Relaxed structures: R-3 ZnTiO3(0001) on P63/mmc MoS2(0001)

3 cells of ZnTiO3(0001) on 7 of MoS2(0001), with [01-10] along [5-4-10]; the film is strained by −4.3% and −4.3% in the plane and +4.1% along its normal. The learned potential PET-MAD placed the film on the substrate, for up to three pairs of terminations. DFT then relaxed up to 6 Å on each side of the interface, with the rest of the substrate held and the rest of the film rigid, and the same atoms of each slab alone.

The interface (28 Mo, 72 O, 56 S, 24 Ti and 24 Zn atoms), relaxed in r2SCAN+rVV10:
204
Lattice="-1.5874 8.2483 0 -6.3495 -5.4989 0 0 0 56" pbc="T T F"
S -6.351 -1.832 7.198
S -3.176 -1.832 7.198
S -4.763 0.918 7.198
S -1.589 0.918 7.198
S -6.351 3.667 7.198
S -3.176 3.667 7.198
S -1.589 6.417 7.198
Mo -6.352 -3.666 8.753
Mo -4.764 -0.916 8.753
Mo -1.59 -0.916 8.753
Mo -6.352 1.833 8.753
Mo -3.177 1.833 8.753
Mo -4.764 4.583 8.753
Mo -1.59 4.583 8.753
S -6.352 -1.831 10.309
S -3.177 -1.831 10.309
S -4.764 0.918 10.309
S -1.589 0.918 10.309
S -6.352 3.668 10.309
S -3.177 3.668 10.309
S -1.589 6.417 10.309
S -6.349 -3.666 13.359
S -4.762 -0.916 13.359
S -1.587 -0.916 13.359
S -6.349 1.833 13.359
S -3.175 1.833 13.359
S -4.762 4.582 13.359
S -1.587 4.582 13.359
Mo -6.349 -1.833 14.915
Mo -3.175 -1.833 14.915
Mo -4.762 0.916 14.915
Mo -1.587 0.916 14.915
Mo -6.349 3.666 14.915
Mo -3.175 3.666 14.915
Mo -1.587 6.415 14.915
S -6.349 -3.666 16.47
S -4.762 -0.916 16.47
S -1.587 -0.916 16.47
S -6.349 1.833 16.47
S -3.175 1.833 16.47
S -4.762 4.582 16.47
S -1.587 4.582 16.47
S -6.349 -1.833 19.56
S -3.175 -1.833 19.56
S -4.762 0.916 19.56
S -1.587 0.916 19.56
S -6.349 3.666 19.56
S -3.175 3.666 19.56
S -1.587 6.415 19.56
Mo -6.349 -3.666 21.116
Mo -4.762 -0.916 21.116
Mo -1.587 -0.916 21.116
Mo -6.349 1.833 21.116
Mo -3.175 1.833 21.116
Mo -4.762 4.582 21.116
Mo -1.587 4.582 21.116
S -6.349 -1.833 22.672
S -3.175 -1.833 22.672
S -4.762 0.916 22.672
S -1.587 0.916 22.672
S -6.349 3.666 22.672
S -3.175 3.666 22.672
S -1.587 6.415 22.672
S -4.751 -0.915 25.738
S -1.575 -0.915 25.739
S -3.164 1.835 25.738
S -1.575 4.586 25.739
S -6.329 -3.669 25.762
S -6.338 1.846 25.762
S -4.759 4.579 25.761
Mo -6.341 -1.823 27.299
Mo -3.161 -1.825 27.296
Mo -4.746 0.912 27.295
Mo -1.585 0.916 27.296
Mo -6.336 3.667 27.335
Mo -3.155 3.666 27.299
Mo -1.58 6.411 27.3
S -6.361 -3.649 28.86
S -4.751 -0.92 28.851
S -1.572 -0.91 28.851
S -6.338 1.809 28.863
S -3.169 1.838 28.852
S -4.723 4.597 28.863
S -1.575 4.585 28.86
Zn -5.766 0.951 31.302
Zn -0.935 1.844 31.286
Zn -4.17 5.463 31.3
O -6.2 -5.072 31.798
O -4.354 -3.02 31.794
O -6.685 -1.979 31.795
O -1.956 -1.121 31.831
O -4.633 -0.421 31.826
O -7.52 0.635 31.794
O -2.687 1.549 31.825
O -5.085 2.604 31.79
O -3.016 4.104 31.791
Ti -3.093 0.005 32.709
Ti -6.27 3.669 32.7
Ti -1.507 4.585 32.705
Ti -5.213 -1.823 33.162
Ti -3.616 2.752 33.158
Ti -2.04 7.33 33.163
O -5.623 -3.397 34.066
O -3.656 -1.4 34.077
O -6.366 -0.691 34.075
O -1.598 0.219 34.079
O -4.03 1.192 34.074
O -6.82 2.262 34.065
O -2.061 3.184 34.074
O -4.774 3.894 34.062
O -2.444 5.765 34.077
Zn -5.738 0.92 35.036
Zn -0.978 1.836 35.035
Zn -4.154 5.503 35.035
Zn -3.094 0.003 35.64
Zn -6.269 3.669 35.635
Zn -1.507 4.586 35.638
O -6.404 -4.837 36.589
O -4.045 -2.957 36.586
O -6.769 -2.275 36.587
O -2.006 -1.359 36.587
O -4.817 -0.255 36.589
O -7.219 0.709 36.586
O -2.457 1.626 36.586
O -5.181 2.307 36.587
O -3.229 4.328 36.589
Ti -5.21 -1.829 37.459
Ti -3.623 2.753 37.459
Ti -2.035 7.335 37.459
Ti -5.739 0.92 37.995
Ti -0.977 1.837 37.995
Ti -4.152 5.503 37.995
O -5.768 -3.215 38.867
O -3.732 -1.62 38.868
O -6.132 -0.653 38.866
O -1.37 0.263 38.866
O -4.18 1.367 38.867
O -6.906 2.046 38.868
O -2.144 2.963 38.868
O -4.545 3.929 38.866
O -2.593 5.95 38.867
Zn -3.094 0.004 39.816
Zn -6.269 3.67 39.816
Zn -1.506 4.586 39.816
Zn -5.21 -1.83 40.434
Zn -3.623 2.753 40.434
Zn -2.036 7.335 40.434
O -6.161 -4.79 41.381
O -4.123 -3.192 41.382
O -6.933 -2.088 41.384
O -2.171 -1.171 41.384
O -4.574 -0.207 41.381
O -7.298 0.474 41.382
O -2.536 1.39 41.382
O -5.346 2.495 41.384
O -2.986 4.375 41.381
Ti -5.739 0.92 42.254
Ti -0.977 1.837 42.254
Ti -4.152 5.503 42.254
Ti -3.094 0.004 42.79
Ti -6.268 3.67 42.79
Ti -1.506 4.586 42.79
O -5.848 -3.453 43.663
O -3.486 -1.57 43.661
O -6.297 -0.466 43.662
O -1.535 0.451 43.662
O -4.261 1.13 43.663
O -6.661 2.096 43.661
O -1.899 3.013 43.661
O -4.709 4.117 43.662
O -2.673 5.712 43.663
Zn -5.21 -1.83 44.622
Zn -3.623 2.753 44.622
Zn -2.035 7.335 44.622
Zn -5.738 0.919 45.21
Zn -0.976 1.836 45.21
Zn -4.151 5.502 45.21
O -6.242 -5.005 46.179
O -4.265 -3.014 46.181
O -6.704 -2.055 46.179
O -1.942 -1.138 46.179
O -4.654 -0.423 46.179
O -7.44 0.652 46.181
O -2.677 1.569 46.181
O -5.116 2.528 46.179
O -3.067 4.159 46.179
Ti -3.092 0.002 47.091
Ti -6.267 3.668 47.091
Ti -1.505 4.584 47.091
Ti -5.208 -1.832 47.553
Ti -3.621 2.751 47.553
Ti -2.034 7.333 47.553
O -5.549 -3.382 48.456
O -3.695 -1.35 48.456
O -6.382 -0.764 48.459
O -1.62 0.153 48.459
O -3.962 1.201 48.456
O -6.87 2.316 48.456
O -2.108 3.232 48.456
O -4.795 3.819 48.459
O -2.374 5.783 48.456
Zn -5.739 0.917 48.823
Zn -0.977 1.833 48.823
Zn -4.152 5.499 48.823

The strained slab of R-3 ZnTiO3(0001) alone (72 O, 24 Ti and 24 Zn atoms), relaxed in r2SCAN+rVV10:
120
Lattice="-1.5874 8.2483 0 -6.3495 -5.4989 0 0 0 30.72" pbc="T T F"
Zn -5.738 0.922 6.656
Zn -0.976 1.839 6.656
Zn -4.15 5.504 6.656
O -6.194 -5.058 7.027
O -4.338 -3.025 7.026
O -6.68 -1.982 7.027
O -1.918 -1.066 7.027
O -4.607 -0.475 7.027
O -7.513 0.641 7.026
O -2.751 1.557 7.026
O -5.093 2.6 7.027
O -3.019 4.107 7.027
Ti -3.092 0.005 7.925
Ti -6.267 3.671 7.925
Ti -1.505 4.588 7.925
Ti -5.208 -1.828 8.393
Ti -3.621 2.755 8.393
Ti -2.034 7.337 8.393
O -5.622 -3.396 9.299
O -3.643 -1.402 9.299
O -6.359 -0.685 9.299
O -1.597 0.232 9.299
O -4.035 1.186 9.299
O -6.817 2.264 9.299
O -2.055 3.18 9.299
O -4.772 3.898 9.299
O -2.448 5.769 9.299
Zn -5.737 0.922 10.277
Zn -0.975 1.839 10.277
Zn -4.15 5.505 10.277
Zn -3.091 0.006 10.865
Zn -6.266 3.672 10.865
Zn -1.504 4.588 10.865
O -6.402 -4.834 11.824
O -4.042 -2.954 11.822
O -6.766 -2.273 11.822
O -2.004 -1.356 11.822
O -4.814 -0.252 11.824
O -7.217 0.712 11.822
O -2.455 1.629 11.822
O -5.179 2.31 11.822
O -3.227 4.33 11.824
Ti -5.207 -1.826 12.695
Ti -3.62 2.756 12.695
Ti -2.033 7.338 12.695
Ti -5.737 0.923 13.23
Ti -0.975 1.84 13.23
Ti -4.149 5.506 13.23
O -5.765 -3.212 14.102
O -3.729 -1.617 14.104
O -6.13 -0.65 14.102
O -1.367 0.266 14.102
O -4.178 1.37 14.102
O -6.904 2.049 14.104
O -2.142 2.966 14.104
O -4.542 3.932 14.102
O -2.59 5.952 14.102
Zn -3.091 0.007 15.052
Zn -6.266 3.672 15.052
Zn -1.504 4.589 15.052
Zn -5.208 -1.827 15.669
Zn -3.621 2.756 15.669
Zn -2.033 7.338 15.669
O -6.159 -4.787 16.617
O -4.121 -3.189 16.618
O -6.931 -2.085 16.62
O -2.169 -1.168 16.62
O -4.571 -0.204 16.617
O -7.295 0.477 16.618
O -2.533 1.393 16.618
O -5.343 2.498 16.62
O -2.984 4.378 16.617
Ti -5.737 0.923 17.49
Ti -0.974 1.839 17.49
Ti -4.149 5.505 17.49
Ti -3.091 0.007 18.026
Ti -6.266 3.673 18.026
Ti -1.504 4.589 18.026
O -5.846 -3.45 18.899
O -3.484 -1.567 18.897
O -6.294 -0.463 18.898
O -1.532 0.454 18.898
O -4.258 1.133 18.899
O -6.659 2.099 18.897
O -1.897 3.016 18.897
O -4.707 4.12 18.898
O -2.671 5.715 18.899
Zn -5.207 -1.827 19.858
Zn -3.62 2.756 19.858
Zn -2.033 7.338 19.858
Zn -5.736 0.922 20.445
Zn -0.973 1.839 20.445
Zn -4.148 5.505 20.445
O -6.239 -5.003 21.414
O -4.262 -3.011 21.417
O -6.701 -2.052 21.414
O -1.939 -1.135 21.414
O -4.652 -0.42 21.414
O -7.437 0.655 21.417
O -2.675 1.572 21.417
O -5.114 2.53 21.414
O -3.065 4.162 21.414
Ti -3.09 0.005 22.327
Ti -6.265 3.671 22.327
Ti -1.503 4.587 22.327
Ti -5.206 -1.829 22.788
Ti -3.618 2.754 22.788
Ti -2.031 7.336 22.788
O -5.546 -3.379 23.692
O -3.693 -1.347 23.691
O -6.38 -0.761 23.694
O -1.618 0.156 23.694
O -3.959 1.203 23.692
O -6.868 2.319 23.691
O -2.106 3.235 23.691
O -4.793 3.822 23.694
O -2.372 5.786 23.692
Zn -5.737 0.92 24.059
Zn -0.975 1.836 24.059
Zn -4.15 5.502 24.059
